Relaxed structures from a DFT study of Fe on Ga's site at the Ga core of the 90° Shockley partial in GaAs (F-43m)

They can include metastable forms and reference structures, such as a clean host or a free molecule. Learned potentials proposed many of the starting structures, and made any amorphous part.

The defect in the dipole's cell (As288FeGa287, charge +2, net moment 3 μB), relaxed in r2SCAN:
576
Lattice="19.6274 -19.6999 0.0151 21.968 19.6999 -0.0305 0 0 16.0337" pbc="T T T"
Ga 18.004 -12.711 0.008
As 10.981 -10.265 0.021
As 17.97 -10.251 0.007
Ga 20.289 -9.434 0.005
As 20.322 -6.976 0.007
As 27.201 -6.984 0.001
Ga 22.639 -6.153 0.003
Ga 29.505 -6.194 0.021
Ga 8.61 -6.132 0.015
As 8.534 -3.662 0.018
As 22.757 -3.693 0.002
As 29.562 -3.738 0.014
Ga 3.832 -2.87 0.009
Ga 18.175 -2.872 0
Ga 25.077 -2.863 -0.006
As 3.532 -0.41 0.025
As 35.452 2.824 0
As 7.648 2.912 0.001
As 21.129 2.87 -0.004
As 14.316 3.017 0.005
Ga 16.632 3.748 0.004
Ga 23.466 3.708 -0.007
Ga 37.764 3.709 -0.017
As 30.601 6.098 0.029
As 16.701 6.184 0.01
As 23.579 6.162 -0.002
Ga 32.939 6.946 -0.002
Ga 12.145 7.012 -0.009
Ga 19.002 6.991 0.001
Ga 25.911 6.973 0.001
As 12.138 9.434 -0.005
As 19.024 9.438 0.004
As 25.95 9.436 -0.003
Ga 14.437 10.219 0.03
Ga 21.323 10.265 -0.006
Ga 28.277 10.254 0.008
As 21.289 12.721 -0.011
As 28.257 12.724 -0.007
Ga 16.694 13.47 -0.009
Ga 23.593 13.544 -0.015
As 23.492 16.002 -0.027
Ga 18.857 16.8 -0.024
Ga 8.01 0.467 0.082
Ga 30.586 3.613 0.084
As 14.409 12.655 0.071
Ga 31.874 -3.013 0.216
Ga 13.94 0.625 0.22
As 32.433 -0.624 0.724
Ga 11.56 0.639 1.523
As 34.73 -0.616 1.737
As 12.246 -3.608 1.885
As 28.782 -0.474 1.949
Ga 24.31 0.426 1.931
As 10.961 2.978 1.932
As 16.995 -16.817 2.003
Ga 19.298 -15.984 2.006
As 19.176 -13.533 2.007
As 26.046 -13.492 1.99
Ga 14.474 -12.75 2.013
Ga 21.479 -12.713 2.004
As 14.467 -10.267 2.008
As 21.44 -10.259 2.006
As 28.306 -10.239 1.994
Ga 30.616 -9.492 2.008
Ga 9.815 -9.41 2.029
Ga 16.8 -9.437 2.013
Ga 23.741 -9.433 2.004
As 30.607 -7.069 2.011
As 16.836 -6.966 2.018
As 23.767 -6.981 2.006
As 9.828 -6.916 2.017
Ga 19.174 -6.155 2.012
Ga 26.07 -6.17 2.002
Ga 12.178 -6.093 1.955
As 5.039 -3.673 2.023
As 19.294 -3.692 2.016
As 26.16 -3.714 2
Ga 35.11 -3.034 2.007
Ga 21.634 -2.861 2.002
Ga 28.465 -2.93 2.014
Ga 14.668 -2.845 1.987
As 21.948 -0.411 1.981
Ga 4.674 0.431 2.043
Ga 17.463 0.43 2.016
Ga 39.297 0.432 1.953
As 4.245 2.873 1.995
As 17.703 2.877 2.009
As 24.627 2.871 1.987
Ga 34.159 3.568 2.006
Ga 20.018 3.704 2.003
Ga 27.004 3.666 1.996
Ga 6.485 3.776 1.976
Ga 13.217 3.842 2.009
As 27.085 6.135 1.999
As 34.104 6.067 1.993
As 20.125 6.157 2.005
As 13.271 6.254 2.013
Ga 29.434 6.933 2.039
Ga 8.696 7.037 1.96
Ga 15.58 6.995 2.018
Ga 22.436 6.988 2.002
As 15.585 9.428 2.029
As 22.474 9.446 2
As 29.461 9.421 2.013
Ga 17.877 10.246 2.009
Ga 24.79 10.269 1.999
As 17.838 12.692 2.006
As 24.768 12.731 1.993
Ga 20.124 13.527 1.994
Ga 27.086 13.562 1.999
As 20.017 15.98 1.979
Ga 22.298 16.817 1.972
As 21.996 19.277 1.954
Ga 32.893 -6.295 2.118
Ga 7.358 -2.802 2.054
As 15.143 -0.413 2.073
As 31.708 2.769 2.137
As 32.856 -3.866 2.241
As 7.068 -0.34 2.174
Ga 31.029 0.396 2.452
As 11.795 -0.404 3.741
Ga 11.169 -2.802 3.933
As 38.098 -0.427 3.901
Ga 27.632 0.404 3.903
Ga 35.707 0.415 3.873
As 20.445 -16.825 4.011
Ga 22.73 -15.989 4.015
As 15.681 -13.544 4.013
As 22.619 -13.541 4.011
Ga 18.003 -12.718 4.011
Ga 24.904 -12.71 4.01
As 10.982 -10.275 4.025
As 17.972 -10.258 4.013
As 24.864 -10.268 4.009
Ga 27.155 -9.464 4.002
Ga 13.306 -9.406 4.009
Ga 20.29 -9.44 4.011
As 20.323 -6.981 4.012
As 27.156 -7.034 4.008
As 13.326 -6.917 3.993
Ga 29.466 -6.326 4.014
Ga 22.637 -6.155 4.009
Ga 15.679 -6.121 4.023
Ga 8.671 -6.027 4.026
As 29.457 -3.913 4.002
As 36.244 -3.764 4.029
As 22.749 -3.698 4.006
As 15.773 -3.65 4.037
As 8.693 -3.513 4.028
Ga 3.791 -2.882 4.011
Ga 18.154 -2.855 4.019
Ga 25.065 -2.875 4
As 3.459 -0.425 3.988
As 25.327 -0.422 3.976
Ga 1.138 0.423 3.977
Ga 20.846 0.423 4.014
As 28.142 2.825 4.024
As 14.292 2.886 3.981
As 21.143 2.871 4.004
As 35.425 2.856 3.992
As 7.571 3.006 3.992
Ga 16.59 3.7 4.015
Ga 23.48 3.702 3.995
Ga 37.764 3.698 3.973
Ga 9.839 3.841 3.966
As 16.684 6.149 4.018
As 23.592 6.162 4
As 9.845 6.261 3.952
Ga 32.941 6.932 4.006
Ga 12.138 7.037 4.014
Ga 18.986 6.969 4.009
Ga 25.924 6.982 4.001
As 19.014 9.418 4.008
As 12.132 9.459 4.014
As 25.968 9.452 3.999
Ga 14.443 10.205 4.041
Ga 21.313 10.252 4.005
Ga 28.3 10.287 4.008
As 21.277 12.707 3.998
As 28.306 12.773 3.997
Ga 16.694 13.487 4.018
Ga 23.578 13.53 3.993
As 23.463 15.985 3.981
Ga 18.861 16.82 3.975
As 18.483 -0.407 4.065
Ga 14.073 0.426 4.093
Ga 30.568 3.605 4.132
As 30.595 6.09 4.071
As 14.427 12.631 4.08
Ga 31.667 -3.039 4.245
Ga 8.073 0.62 4.262
As 31.148 -0.637 4.772
Ga 10.295 0.619 5.332
As 28.842 -0.621 5.762
As 34.787 -0.479 5.921
Ga 39.262 0.42 5.921
As 10.944 2.933 5.914
As 16.968 -16.826 6.013
Ga 19.278 -15.995 6.016
As 19.165 -13.541 6.02
As 26.043 -13.497 6.025
Ga 14.512 -12.708 6.019
Ga 21.47 -12.72 6.019
As 21.431 -10.266 6.019
As 14.486 -10.239 6.011
As 28.307 -10.241 6.005
Ga 30.61 -9.469 6.032
Ga 9.816 -9.413 6.028
Ga 16.816 -9.425 6.017
Ga 23.732 -9.443 6.015
As 16.849 -6.962 6.017
As 23.753 -6.993 6.016
As 30.605 -7.043 6.04
As 9.828 -6.92 6.025
Ga 19.183 -6.151 6.017
Ga 26.056 -6.199 6.015
Ga 12.172 -6.075 6.014
As 26.121 -3.754 6.013
As 4.999 -3.711 6.007
As 19.302 -3.692 6.017
As 12.228 -3.584 6.018
Ga 28.421 -3.025 5.988
Ga 21.64 -2.863 6.013
Ga 35.085 -2.942 6.016
Ga 7.3 -2.826 6.005
As 6.746 -0.411 6.048
As 21.945 -0.414 6.024
Ga 4.469 0.418 6.028
Ga 24.277 0.437 6
As 4.232 2.878 6.005
As 17.697 2.867 6.019
As 24.607 2.88 6.01
Ga 13.23 3.738 5.986
Ga 20.015 3.692 6.009
Ga 26.968 3.693 6.002
Ga 34.241 3.684 6.035
Ga 6.486 3.767 6.015
As 20.123 6.149 6.012
As 34.158 6.146 6.009
As 13.259 6.179 5.997
As 27.072 6.153 6.013
Ga 8.7 7.027 5.969
Ga 15.559 6.972 6.023
Ga 22.435 6.976 6.005
Ga 29.418 6.961 6.047
As 15.578 9.41 6.041
As 22.469 9.433 6.006
As 29.455 9.438 6.02
Ga 17.874 10.227 6.013
Ga 24.784 10.251 6.003
As 17.844 12.671 6.01
As 24.752 12.71 5.996
Ga 20.122 13.53 6
Ga 27.066 13.533 5.993
As 20.012 15.988 5.985
Ga 22.294 16.824 5.983
As 21.992 19.284 5.952
Ga 32.902 -6.284 6.093
Ga 14.635 -2.795 6.064
Ga 17.327 0.425 6.082
As 31.911 2.822 6.15
As 32.871 -3.851 6.172
As 14.942 -0.344 6.216
Ga 32.556 0.442 6.456
As 10.162 -0.411 7.598
Ga 10.81 -2.794 7.915
As 25.488 -0.42 7.938
Ga 27.887 0.417 7.897
Ga 35.941 0.389 7.879
Ga 9.861 3.803 7.914
As 20.439 -16.826 8.024
Ga 22.726 -15.992 8.021
As 15.684 -13.535 8.027
As 22.627 -13.538 8.024
Ga 18.004 -12.711 8.027
Ga 24.908 -12.682 8.021
As 10.981 -10.265 8.035
As 17.97 -10.251 8.025
As 24.881 -10.238 8.021
Ga 13.312 -9.424 8.02
Ga 20.288 -9.433 8.023
Ga 27.181 -9.43 8.012
As 20.321 -6.974 8.025
As 27.201 -6.984 8.02
As 13.348 -6.945 8.002
Ga 22.638 -6.151 8.022
Ga 29.505 -6.194 8.037
Ga 8.593 -6.142 8.026
Ga 15.696 -6.142 8.026
As 36.235 -3.791 8.004
As 8.504 -3.682 8.016
As 15.812 -3.68 8.031
As 22.755 -3.691 8.02
As 29.562 -3.738 8.03
Ga 3.809 -2.877 8.02
Ga 18.173 -2.868 8.029
Ga 25.076 -2.862 8.012
As 38.242 -0.436 7.962
Ga 1.114 0.417 8.028
Ga 7.891 0.402 8.019
Ga 20.819 0.423 8.02
As 35.452 2.823 8.018
As 7.634 2.878 7.98
As 21.127 2.868 8.021
As 28.179 2.854 7.982
As 14.362 3.007 8.012
Ga 23.463 3.705 8.015
Ga 37.764 3.708 8.003
Ga 16.645 3.761 8.02
As 30.6 6.097 8.045
As 9.84 6.227 7.96
As 16.711 6.192 8.025
As 23.576 6.159 8.016
Ga 32.94 6.946 8.014
Ga 12.138 7.002 7.993
Ga 19.007 6.996 8.016
Ga 25.908 6.969 8.019
As 12.135 9.427 8.005
As 19.025 9.44 8.02
As 25.945 9.429 8.013
Ga 14.433 10.216 8.044
Ga 28.271 10.245 8.024
Ga 21.323 10.264 8.01
As 21.283 12.719 8.005
As 28.245 12.711 8.005
Ga 16.693 13.469 8.007
Ga 23.585 13.538 8
As 23.476 15.994 7.989
Ga 18.858 16.8 7.994
As 3.461 -0.422 8.072
As 18.483 -0.421 8.053
Ga 30.585 3.613 8.1
As 14.408 12.653 8.086
Ga 31.875 -3.013 8.232
Ga 13.883 0.629 8.272
As 32.435 -0.624 8.74
Ga 11.604 0.659 9.208
As 34.731 -0.617 9.755
As 12.211 -3.558 9.893
As 10.982 2.965 9.885
As 16.993 -16.818 10.026
Ga 19.295 -15.984 10.03
As 19.175 -13.533 10.028
As 26.057 -13.518 10.011
Ga 14.473 -12.751 10.032
Ga 21.477 -12.712 10.025
As 14.467 -10.268 10.027
As 21.44 -10.258 10.025
As 28.309 -10.254 10.01
Ga 30.616 -9.497 10.019
Ga 9.816 -9.412 10.042
Ga 16.801 -9.438 10.032
Ga 23.741 -9.432 10.025
As 30.606 -7.073 10.026
As 16.838 -6.968 10.038
As 23.767 -6.98 10.024
As 9.827 -6.92 10.024
Ga 19.175 -6.156 10.031
Ga 26.071 -6.17 10.02
Ga 12.167 -6.056 9.972
As 5.019 -3.689 10.031
As 19.297 -3.694 10.038
As 26.161 -3.715 10.016
Ga 35.11 -3.035 10.024
Ga 21.635 -2.861 10.022
Ga 28.467 -2.931 10.03
Ga 14.649 -2.814 10.013
As 28.783 -0.475 9.964
As 21.955 -0.412 10.007
Ga 24.314 0.426 9.952
Ga 39.289 0.431 9.987
As 4.253 2.872 10.011
As 17.694 2.87 10.031
As 24.627 2.871 10.007
Ga 34.159 3.567 10.023
Ga 6.509 3.74 9.961
Ga 20.007 3.698 10.027
Ga 27.004 3.666 10.015
Ga 13.218 3.856 9.974
As 27.084 6.133 10.017
As 34.103 6.067 10.01
As 20.121 6.152 10.023
As 13.274 6.265 10.016
Ga 8.707 7.017 9.966
Ga 15.581 7.001 10.027
Ga 22.432 6.984 10.02
As 15.586 9.432 10.043
As 22.469 9.441 10.017
As 29.461 9.419 10.028
Ga 17.877 10.248 10.025
Ga 24.785 10.262 10.016
As 17.838 12.694 10.024
As 24.759 12.723 10.008
Ga 20.124 13.526 10.012
Ga 27.076 13.548 10.01
As 20.015 15.979 9.999
Ga 22.296 16.816 9.995
As 21.985 19.274 10.001
Ga 32.893 -6.297 10.133
Ga 7.34 -2.846 10.055
As 15.088 -0.388 10.133
Ga 4.634 0.428 10.063
Ga 17.416 0.42 10.082
Ga 29.434 6.932 10.056
As 7.032 -0.383 10.15
As 31.708 2.769 10.153
As 32.856 -3.867 10.258
Ga 31.031 0.396 10.467
As 11.406 -0.309 11.575
Ga 11.091 -2.768 11.938
As 38.088 -0.429 11.927
Ga 27.638 0.404 11.92
Ga 35.7 0.414 11.893
Ga 9.913 3.817 11.927
As 20.458 -16.823 12.031
Ga 22.744 -15.988 12.031
As 15.68 -13.545 12.03
As 22.625 -13.542 12.029
Ga 18.001 -12.719 12.03
Ga 24.914 -12.72 12.022
As 10.981 -10.274 12.041
As 17.972 -10.26 12.03
As 24.869 -10.276 12.025
Ga 27.161 -9.471 12.016
Ga 13.302 -9.4 12.021
Ga 20.29 -9.441 12.029
As 20.325 -6.984 12.029
As 27.158 -7.04 12.024
As 13.321 -6.908 12
Ga 29.467 -6.329 12.03
Ga 22.638 -6.155 12.026
Ga 8.661 -6.064 12.034
Ga 15.677 -6.12 12.038
As 29.458 -3.916 12.018
As 36.244 -3.764 12.048
As 15.765 -3.65 12.048
As 22.754 -3.699 12.023
As 8.667 -3.562 12.028
Ga 3.803 -2.888 12.031
Ga 18.149 -2.858 12.038
Ga 25.069 -2.875 12.017
As 3.489 -0.429 12.035
As 25.335 -0.423 11.992
Ga 1.155 0.424 12.014
Ga 20.851 0.421 12.039
As 28.144 2.825 12.041
As 14.245 2.907 11.985
As 21.14 2.87 12.025
As 35.423 2.855 12.01
As 7.646 2.99 11.994
Ga 16.566 3.695 12.024
Ga 23.478 3.701 12.015
Ga 37.761 3.697 11.992
As 16.674 6.147 12.032
As 9.862 6.243 11.964
As 23.589 6.161 12.018
Ga 32.94 6.933 12.023
Ga 12.146 7.042 12.018
Ga 18.98 6.966 12.024
Ga 25.921 6.979 12.018
As 19.013 9.417 12.025
As 25.964 9.447 12.016
As 12.132 9.462 12.028
Ga 21.312 10.251 12.022
Ga 28.295 10.278 12.024
As 21.278 12.707 12.016
As 28.295 12.761 12.01
Ga 16.694 13.487 12.035
Ga 23.58 13.53 12.011
As 23.471 15.986 12.001
Ga 18.86 16.819 11.995
As 18.491 -0.412 12.09
Ga 13.843 0.467 12.075
Ga 8.116 0.599 12.143
Ga 30.568 3.605 12.149
As 30.595 6.091 12.089
Ga 14.445 10.206 12.056
As 14.427 12.632 12.097
Ga 31.668 -3.041 12.261
As 31.149 -0.638 12.788
Fe 10.48 0.639 13.527
As 28.844 -0.623 13.779
As 34.781 -0.48 13.939
Ga 39.263 0.422 13.94
As 16.972 -16.824 14.029
Ga 19.283 -15.995 14.031
As 19.166 -13.541 14.036
As 26.062 -13.511 14.032
Ga 14.51 -12.708 14.034
Ga 21.471 -12.721 14.034
As 21.433 -10.267 14.035
As 28.313 -10.25 14.02
As 14.484 -10.239 14.022
Ga 30.613 -9.471 14.05
Ga 9.816 -9.416 14.046
Ga 16.815 -9.428 14.032
Ga 23.733 -9.443 14.026
As 16.85 -6.967 14.028
As 23.754 -6.994 14.031
As 9.826 -6.923 14.041
Ga 19.184 -6.156 14.032
Ga 26.058 -6.2 14.029
Ga 12.165 -6.07 14.017
As 26.123 -3.755 14.03
As 5.026 -3.695 14.03
As 19.306 -3.699 14.029
As 12.204 -3.571 14.006
Ga 28.423 -3.026 14.004
Ga 7.348 -2.854 14.023
Ga 21.644 -2.866 14.028
Ga 35.083 -2.943 14.034
As 21.963 -0.418 14.035
Ga 4.595 0.43 14.026
Ga 24.289 0.437 14.016
As 4.267 2.878 14.015
As 17.674 2.866 14.03
As 24.611 2.88 14.026
As 10.939 2.957 13.959
Ga 6.528 3.748 14.032
Ga 20.004 3.692 14.024
Ga 26.971 3.694 14.018
Ga 13.223 3.774 13.997
As 20.117 6.149 14.028
As 34.157 6.147 14.026
As 13.257 6.205 14.018
As 27.073 6.154 14.03
Ga 8.716 7.016 13.981
Ga 15.564 6.978 14.038
Ga 22.433 6.978 14.022
As 22.471 9.436 14.023
As 29.455 9.438 14.037
Ga 17.875 10.228 14.029
Ga 24.788 10.256 14.021
As 17.846 12.672 14.027
As 24.762 12.719 14.014
Ga 20.125 13.531 14.017
Ga 27.08 13.542 14.013
As 20.017 15.989 14.003
Ga 22.301 16.824 14.002
As 21.995 19.283 13.973
As 30.605 -7.045 14.058
Ga 32.902 -6.284 14.111
Ga 14.611 -2.805 14.065
As 6.961 -0.396 14.076
Ga 17.289 0.428 14.069
Ga 34.239 3.685 14.052
Ga 29.418 6.961 14.065
As 15.579 9.415 14.059
As 32.869 -3.852 14.19
As 14.855 -0.341 14.16
As 31.91 2.822 14.167
Ga 32.553 0.441 14.474
As 10.35 -0.395 15.736
Ga 27.89 0.417 15.914
Ga 35.937 0.39 15.893
As 20.453 -16.825 16.032
Ga 22.741 -15.993 16.035
As 15.684 -13.534 16.041
As 22.632 -13.539 16.034
Ga 24.912 -12.681 16.025
As 24.883 -10.238 16.03
Ga 13.312 -9.426 16.03
Ga 27.182 -9.429 16.023
As 13.348 -6.949 16.005
Ga 15.696 -6.147 16.033
As 36.234 -3.791 16.02
As 15.812 -3.684 16.025
Ga 10.866 -2.826 15.97
As 18.486 -0.423 16.024
As 25.492 -0.421 15.956
As 38.236 -0.437 15.974
Ga 1.158 0.421 16.021
Ga 20.826 0.424 16.015
As 28.181 2.854 15.999
Ga 9.876 3.832 15.972
As 9.846 6.248 15.994
